Relaxed surfaces of Co8Cu (I4/mmm)

Miller indices refer to the conventional cell with roughly a = 7.5 Å, c = 3.5 Å. A slab's termination, or an adsorbate's site, needn't be the most stable one. Unless it was free, the lattice is the bulk crystal's, which may come from another functional.

A (301) slab (48 Co and 6 Cu atoms, net moment 88.7 μB), relaxed in r2SCAN:
54
Lattice="7.4349 0 0 3.7174 6.4936 0 0 0 24.325" pbc="T T F"
Cu 3.717 3.589 6.981
Co 7.435 5.761 7.147
Co 2.496 1.431 7.151
Co 4.938 1.431 7.151
Co 7.435 1.399 7.178
Co 6.203 3.575 7.16
Co 8.667 3.575 7.16
Co 4.956 5.741 7.159
Co 9.914 5.741 7.159
Co 2.491 0.003 9.095
Co 4.944 0.003 9.095
Co 1.249 2.158 9.097
Co 3.717 2.162 9.093
Co 6.185 2.158 9.097
Co 2.466 4.308 9.095
Co 4.969 4.308 9.095
Co 7.435 4.349 9.103
Cu 3.717 6.482 9.175
Co 3.717 0.763 11.122
Co 2.497 2.918 11.147
Co 4.938 2.918 11.147
Cu 7.435 2.909 11.145
Co 6.18 5.088 11.14
Co 8.69 5.088 11.14
Co 1.26 0.738 11.179
Co 6.175 0.738 11.179
Co 3.717 5.063 11.173
Co 2.457 1.499 13.146
Co 4.978 1.499 13.146
Co 7.435 1.475 13.203
Co 6.18 3.643 13.185
Co 8.69 3.643 13.185
Co 3.717 3.668 13.152
Co 4.938 5.813 13.178
Cu 7.435 5.822 13.18
Co 9.932 5.813 13.178
Co 2.468 0.079 15.228
Co 4.967 0.079 15.228
Co 7.435 0.075 15.232
Cu 3.717 2.249 15.15
Co 6.208 2.234 15.23
Co 8.661 2.234 15.23
Co 4.969 4.423 15.23
Co 7.435 4.382 15.222
Co 9.901 4.423 15.23
Co 3.717 0.838 17.147
Co 1.221 0.807 17.174
Co 6.214 0.807 17.174
Co 2.479 2.99 17.166
Co 4.956 2.99 17.166
Co 7.435 2.97 17.178
Co 6.203 5.156 17.165
Co 8.667 5.156 17.165
Cu 3.717 5.142 17.344

A (110) slab (16 Co and 2 Cu atoms, net moment 29.8 μB), relaxed in r2SCAN with the first 6 atoms held:
18
Lattice="3.5495 0 0 1.7748 5.2573 0 0 0 22.8913" pbc="T T F"
Cu 0 0 10.564
Co 1.775 1.773 10.564
Co 3.55 3.484 10.564
Co 1.775 0 12.337
Co 3.55 1.763 12.327
Co 1.775 3.494 12.327
Co 0 0 7.132
Co 1.775 1.747 7.094
Co 3.55 3.51 7.094
Co 1.775 0 8.802
Co 3.55 1.767 8.787
Co 1.775 3.49 8.787
Co 0 0 14.067
Co 1.775 1.751 14.067
Co 3.55 3.507 14.067
Co 3.55 1.771 15.741
Co 1.775 3.486 15.741
Cu 1.775 0 15.848

A (411) slab (56 Co and 7 Cu atoms, net moment 104.3 μB), relaxed in r2SCAN with the first 21 atoms held:
63
Lattice="7.4824 0 0 1.1681 8.1555 0 0 0 24.8638" pbc="T T F"
Co 1.168 5.909 10.802
Co 3.67 5.909 10.815
Co 6.149 5.897 10.805
Co 7.405 3.802 11.344
Cu 2.431 3.813 11.354
Co 4.939 3.824 11.363
Co 1.192 1.717 11.893
Co 3.694 1.717 11.905
Co 6.196 1.729 11.903
Co 1.144 7.816 12.422
Co 3.623 7.804 12.412
Co 6.125 7.816 12.41
Co 2.414 5.731 12.971
Co 4.879 5.709 12.952
Cu 7.388 5.72 12.961
Co 1.168 3.624 13.513
Co 3.67 3.636 13.511
Co 6.149 3.624 13.501
Co 2.431 1.567 14.018
Co 4.933 1.567 14.03
Co 7.412 1.555 14.02
Co 2.467 4.072 7.197
Co 4.954 4.137 7.197
Co 7.461 4.071 7.189
Co 1.237 2.058 7.696
Co 3.734 2.061 7.702
Co 6.215 2.053 7.698
Cu 1.168 8.102 8.066
Co 3.641 8.135 8.222
Co 6.168 8.136 8.218
Co 2.428 6.028 8.648
Co 7.412 6.04 8.632
Co 4.922 6.084 8.646
Co 1.192 3.985 9.214
Co 3.72 3.994 9.208
Co 6.196 4.009 9.204
Co 2.464 1.885 9.748
Co 7.48 1.891 9.749
Cu 4.968 1.905 9.802
Co 2.404 7.977 10.272
Co 4.881 7.966 10.278
Co 7.396 7.955 10.289
Cu 4.85 7.63 14.528
Co 2.348 7.639 14.594
Co 7.353 7.649 14.579
Co 3.635 5.542 15.109
Co 6.118 5.54 15.097
Co 1.152 5.55 15.112
Co 2.403 3.466 15.623
Co 4.897 3.46 15.631
Co 7.386 3.466 15.649
Co 3.701 1.367 16.173
Co 6.159 1.365 16.196
Cu 1.179 1.398 16.301
Co 1.083 7.44 16.649
Co 6.081 7.446 16.617
Co 3.594 7.453 16.657
Co 4.869 5.322 17.166
Co 2.406 5.389 17.166
Co 7.314 5.403 17.167
Co 3.612 3.291 17.624
Co 1.144 3.506 17.668
Cu 6.132 3.29 17.775

A (211) slab (40 Co and 5 Cu atoms, net moment 74.2 μB), relaxed in r2SCAN:
45
Lattice="5.5487 0 0 -1.703 7.2861 0 0 0 25.4742" pbc="T T F"
Co 1.081 4.074 7.244
Co 1.66 1.641 7.257
Co 0.528 6.491 7.257
Cu 3.778 7.255 7.766
Co -0.535 2.426 7.919
Co 4.412 4.845 7.952
Co 3.361 0.786 8.709
Co 2.776 3.21 8.693
Co 2.214 5.612 8.694
Co 1.075 1.542 9.494
Co 0.525 3.985 9.493
Co -0.049 6.414 9.49
Co 3.851 4.768 10.312
Co 3.282 7.167 10.314
Cu 4.413 2.331 10.35
Co 2.737 0.669 11.118
Co 2.163 3.098 11.112
Co 1.607 5.542 11.094
Co 0.54 1.447 11.945
Co -0.02 3.888 11.943
Co -0.597 6.322 11.918
Cu 3.278 4.657 12.737
Co 2.715 7.102 12.705
Co 3.841 2.212 12.77
Co 2.171 0.581 13.529
Co 1.027 5.426 13.531
Co 1.604 2.992 13.556
Co -0.027 1.359 14.356
Co -0.599 3.772 14.38
Co -1.156 6.216 14.362
Cu 2.143 6.983 15.124
Co 3.274 2.146 15.16
Co 2.706 4.546 15.163
Co 1.636 0.485 15.981
Co 1.056 2.9 15.984
Co 0.482 5.329 15.981
Co 4.898 1.242 16.765
Co 4.343 3.702 16.78
Co 3.78 6.104 16.781
Co 2.144 4.469 17.522
Co 1.543 6.887 17.555
Cu 2.778 2.059 17.708
Co 1.051 0.387 18.217
Co 0.479 2.823 18.217
Co -0.073 5.239 18.23

A (411) slab (56 Co and 7 Cu atoms, net moment 104.6 μB), relaxed in r2SCAN:
63
Lattice="7.4824 0 0 1.1681 8.1555 0 0 0 24.8889" pbc="T T F"
Co 5.017 4.45 7.228
Co 2.551 4.495 7.235
Co 7.488 4.514 7.196
Cu 1.285 2.383 7.552
Co 3.758 2.416 7.73
Co 6.306 2.459 7.739
Co 2.524 0.345 8.241
Co 5.025 0.376 8.212
Co 7.503 0.358 8.227
Co 2.451 6.434 8.63
Co 4.983 6.424 8.618
Co 7.439 6.451 8.627
Co 1.257 4.352 9.225
Co 3.726 4.337 9.261
Cu 6.239 4.36 9.307
Co 4.988 2.25 9.773
Co 7.507 2.23 9.792
Co 2.496 2.255 9.765
Co 1.259 0.189 10.288
Co 3.77 0.19 10.281
Co 6.234 0.183 10.284
Co 1.172 6.238 10.79
Cu 3.69 6.254 10.824
Co 6.189 6.284 10.826
Co 2.443 4.148 11.368
Co 4.954 4.153 11.418
Co 7.462 4.163 11.404
Co 1.246 2.093 11.925
Co 3.714 2.076 11.894
Co 6.225 2.097 11.911
Cu 0 0 12.444
Co 6.142 8.149 12.434
Co 2.509 0.007 12.455
Co 2.425 6.059 12.978
Co 4.936 6.08 12.995
Co 7.404 6.063 12.964
Co 1.189 3.992 13.485
Co 3.696 4.002 13.471
Co 6.207 4.008 13.521
Co 2.461 1.872 14.063
Cu 4.961 1.901 14.065
Co 7.478 1.917 14.099
Co 2.416 7.972 14.605
Co 4.881 7.965 14.608
Co 7.392 7.967 14.601
Co 1.143 5.926 15.097
Co 3.663 5.906 15.116
Co 6.155 5.901 15.124
Cu 2.411 3.795 15.582
Co 4.925 3.819 15.628
Co 7.394 3.804 15.664
Co 1.211 1.705 16.261
Co 3.668 1.732 16.271
Co 6.2 1.722 16.259
Co 6.126 7.811 16.648
Co 1.147 7.798 16.662
Co 3.625 7.779 16.676
Co 2.344 5.696 17.15
Co 4.893 5.74 17.159
Cu 7.365 5.773 17.337
Co 1.162 3.641 17.693
Co 3.633 3.706 17.661
Co 6.099 3.66 17.654

A (101) slab (32 Co and 4 Cu atoms, net moment 59.7 μB), relaxed in r2SCAN with the first 12 atoms held:
36
Lattice="5.5487 0 0 0.5677 5.5196 0 0 0 25.8912" pbc="T T F"
Co 0.535 0.483 11.347
Co 4.413 2.294 11.335
Co 2.734 4.156 11.335
Co 3.846 0.152 12.415
Co 2.175 1.963 12.402
Co 0.544 3.81 12.415
Co 5.516 1.619 13.476
Cu 3.846 3.471 13.476
Co 2.175 5.322 13.476
Co 3.278 1.27 14.538
Co 1.598 3.131 14.538
Co 5.516 4.978 14.551
Cu 6.107 5.511 7.064
Co 3.876 1.838 7.234
Co 2.224 3.668 7.234
Co 1.659 1.497 8.127
Co 5.549 3.335 8.115
Co 3.886 5.178 8.115
Co 4.999 1.167 9.201
Co 3.314 2.991 9.222
Co 1.672 4.853 9.201
Co 2.743 0.825 10.259
Co 1.101 2.644 10.259
Cu 4.983 4.497 10.283
Co 1.032 0.931 15.616
Co 4.961 2.79 15.629
Co 3.283 4.65 15.629
Cu 2.704 2.441 16.639
Co 4.382 0.592 16.672
Co 1.037 4.298 16.672
Co 2.146 0.273 17.789
Co 0.491 2.106 17.789
Co 4.39 3.962 17.79
Co 3.819 1.761 18.678
Co 2.143 3.619 18.678
Co 6.044 5.454 18.694

A (100) slab (24 Co and 3 Cu atoms, net moment 44.8 μB), relaxed in r2SCAN with the first 9 atoms held:
27
Lattice="3.5495 0 0 0 7.4349 0 0 0 24.0684" pbc="T T F"
Co 1.775 1.254 10.817
Co 1.775 3.717 10.787
Co 1.775 6.181 10.817
Co 0 2.464 12.027
Co 0 4.971 12.027
Co 0 0 12.057
Co 1.775 1.224 13.281
Cu 1.775 3.717 13.281
Co 1.775 6.211 13.281
Co 0 0 7.174
Co 0 2.483 7.256
Co 0 4.952 7.256
Co 1.775 1.222 8.276
Co 1.775 3.717 8.29
Co 1.775 6.213 8.276
Cu 0 0 9.598
Co 0 2.501 9.567
Co 0 4.934 9.567
Co 0 0 14.51
Co 0 2.45 14.498
Co 0 4.985 14.498
Co 1.775 1.24 15.763
Co 1.775 3.717 15.789
Co 1.775 6.195 15.763
Co 0 2.51 16.815
Co 0 4.925 16.815
Cu 0 0 16.977

A (321) slab (48 Co and 6 Cu atoms, net moment 89.7 μB), relaxed in r2SCAN with the first 21 atoms held:
54
Lattice="5.5487 0 0 2.7105 9.916 0 0 0 24.8272" pbc="T T F"
Cu 0 0 10.625
Co 2.743 3.308 10.614
Co 5.516 6.608 10.636
Co 3.301 0.945 11.216
Co 6.084 4.264 11.212
Co 3.278 7.55 11.237
Co 1.112 1.907 11.817
Co 3.846 5.217 11.797
Co 6.589 8.503 11.821
Cu 4.413 2.851 12.408
Co 7.156 6.16 12.397
Co 4.381 9.459 12.419
Co 4.981 0.486 13.02
Co 2.166 3.796 12.999
Co 4.949 7.116 12.995
Co 2.743 1.439 13.604
Co 5.525 4.758 13.6
Co 2.71 8.069 13.58
Co 6.084 2.395 14.202
Cu 3.278 5.703 14.191
Co 6.021 9.011 14.18
Co 2.197 0.941 7.249
Co 5.494 1.818 7.81
Co 2.686 5.029 7.824
Co 5.471 8.55 7.807
Co 3.33 2.807 8.291
Co 3.314 9.442 8.282
Co 6.109 6.189 8.362
Cu 3.803 7.041 8.729
Co 3.875 0.453 8.846
Co 1.044 3.725 8.819
Co 1.663 1.433 9.439
Co 4.444 4.712 9.408
Co 7.184 8.025 9.425
Co 2.198 5.659 10.049
Co 4.947 8.931 10.043
Co 4.977 2.369 10.052
Co 1.093 0.027 14.764
Co 3.856 3.333 14.769
Co 6.587 6.689 14.774
Co 4.397 0.968 15.37
Co 1.609 4.273 15.379
Co 4.356 7.598 15.405
Co 2.197 1.985 15.981
Co 4.95 5.245 15.982
Cu 7.735 8.57 16.097
Co 2.673 6.166 16.529
Co 5.432 9.467 16.516
Co 5.504 2.895 16.552
Co 0.585 0.653 17.015
Co 3.31 3.874 17.027
Co 6.087 7.049 17.028
Co 6.631 4.756 17.582
Cu 3.841 1.455 17.686

A (101) slab (64 Co and 8 Cu atoms, net moment 118.8 μB), relaxed in r2SCAN:
72
Lattice="7.4349 0 0 0 8.2387 0 0 0 26.9528" pbc="T T F"
Cu 0 0.012 7.106
Co 2.497 0.078 7.228
Co 4.938 0.078 7.228
Co 1.237 1.859 8.222
Co 3.717 1.885 8.216
Co 6.197 1.859 8.222
Co 0 5.997 8.192
Co 2.47 6.049 8.203
Co 4.965 6.049 8.203
Co 0 3.773 9.164
Co 2.477 3.792 9.154
Co 4.958 3.792 9.154
Co 1.245 7.862 9.213
Co 3.717 7.906 9.222
Co 6.19 7.862 9.213
Cu 0 1.515 10.326
Co 2.49 1.553 10.278
Co 4.945 1.553 10.278
Co 1.219 5.637 10.282
Co 6.216 5.637 10.282
Cu 3.717 5.655 10.294
Co 1.251 3.432 11.31
Co 3.717 3.407 11.309
Co 6.184 3.432 11.31
Co 2.458 7.556 11.349
Co 4.977 7.556 11.349
Co 0 7.5 11.379
Co 1.257 1.159 12.432
Co 3.717 1.198 12.402
Co 6.178 1.159 12.432
Co 0 5.303 12.407
Co 2.462 5.283 12.412
Co 4.973 5.283 12.412
Cu 0 3.058 13.465
Co 2.495 3.067 13.457
Co 4.94 3.067 13.457
Co 1.223 7.169 13.496
Cu 3.717 7.178 13.487
Co 6.212 7.169 13.496
Co 2.461 0.839 14.521
Co 4.974 0.839 14.521
Co 3.717 4.933 14.546
Co 1.256 4.953 14.541
Co 6.179 4.953 14.541
Co 0 0.8 14.55
Co 1.26 2.681 15.604
Co 3.717 2.736 15.574
Co 6.175 2.681 15.604
Co 0 6.83 15.644
Co 2.467 6.804 15.642
Co 4.968 6.804 15.642
Cu 3.717 0.483 16.627
Co 1.228 0.445 16.675
Co 6.207 0.445 16.675
Cu 0 4.581 16.659
Co 2.499 4.599 16.671
Co 4.936 4.599 16.671
Co 0 2.331 17.731
Co 2.473 2.374 17.74
Co 4.962 2.374 17.74
Co 1.241 6.445 17.799
Co 6.194 6.445 17.799
Co 3.717 6.463 17.789
Co 0 0.112 18.737
Co 2.48 0.139 18.731
Co 4.955 0.139 18.731
Co 1.248 4.188 18.75
Co 6.187 4.188 18.75
Co 3.717 4.239 18.761
Co 1.22 1.92 19.724
Co 6.215 1.92 19.724
Cu 3.717 1.986 19.847

A (001) slab (48 Co and 6 Cu atoms, net moment 89.5 μB), relaxed in r2SCAN:
54
Lattice="7.4349 0 0 0 7.4349 0 0 0 23.0138" pbc="T T F"
Cu 0 0 7.042
Co 2.479 0 7.118
Co 4.956 0 7.118
Co 0 2.479 7.118
Co 2.472 2.472 7.148
Co 4.963 2.472 7.148
Co 0 4.956 7.118
Co 2.472 4.963 7.148
Co 4.963 4.963 7.148
Co 1.241 1.241 8.838
Co 3.717 1.215 8.843
Co 6.194 1.241 8.838
Co 1.215 3.717 8.843
Co 6.22 3.717 8.843
Co 1.241 6.194 8.838
Co 3.717 6.22 8.843
Co 6.194 6.194 8.838
Cu 3.717 3.717 8.876
Cu 0 0 10.632
Co 2.494 0 10.624
Co 4.941 0 10.624
Co 0 2.494 10.624
Co 2.458 2.458 10.619
Co 4.977 2.458 10.619
Co 0 4.941 10.624
Co 2.458 4.977 10.619
Co 4.977 4.977 10.619
Co 3.717 1.223 12.39
Co 1.259 1.259 12.395
Co 6.175 1.259 12.395
Co 1.223 3.717 12.39
Cu 3.717 3.717 12.381
Co 6.212 3.717 12.39
Co 1.259 6.175 12.395
Co 3.717 6.212 12.39
Co 6.175 6.175 12.395
Cu 0 0 14.138
Co 2.503 0 14.171
Co 4.932 0 14.171
Co 0 2.503 14.171
Co 2.476 2.476 14.176
Co 4.959 2.476 14.176
Co 0 4.932 14.171
Co 2.476 4.959 14.176
Co 4.959 4.959 14.176
Co 1.245 1.245 15.865
Co 3.717 1.238 15.896
Co 6.19 1.245 15.865
Co 1.238 3.717 15.896
Co 6.197 3.717 15.896
Co 1.245 6.19 15.865
Co 3.717 6.197 15.896
Co 6.19 6.19 15.865
Cu 3.717 3.717 15.972
